Relaxed surfaces of SnSe (Pnnm)

Miller indices refer to the conventional cell with roughly a = 11.9 Å, b = 4.5 Å, c = 4.2 Å. A slab's termination, or an adsorbate's site, needn't be the most stable one. Unless it was free, the lattice is the bulk crystal's, which may come from another functional.

A (100) slab (4 Se and 4 Sn atoms), relaxed in r2SCAN with the first 4 atoms held:
8
Lattice="4.2234 0 0 0 4.4309 0 0 0 23.2934" pbc="T T F"
Se 2.112 1.181 9.831
Sn 0 3.06 10.083
Sn 0 1.371 13.211
Se 2.112 3.25 13.463
Sn 2.112 0.84 7.153
Se 0 3.407 7.399
Se 0 1.024 15.894
Sn 2.112 3.591 16.141
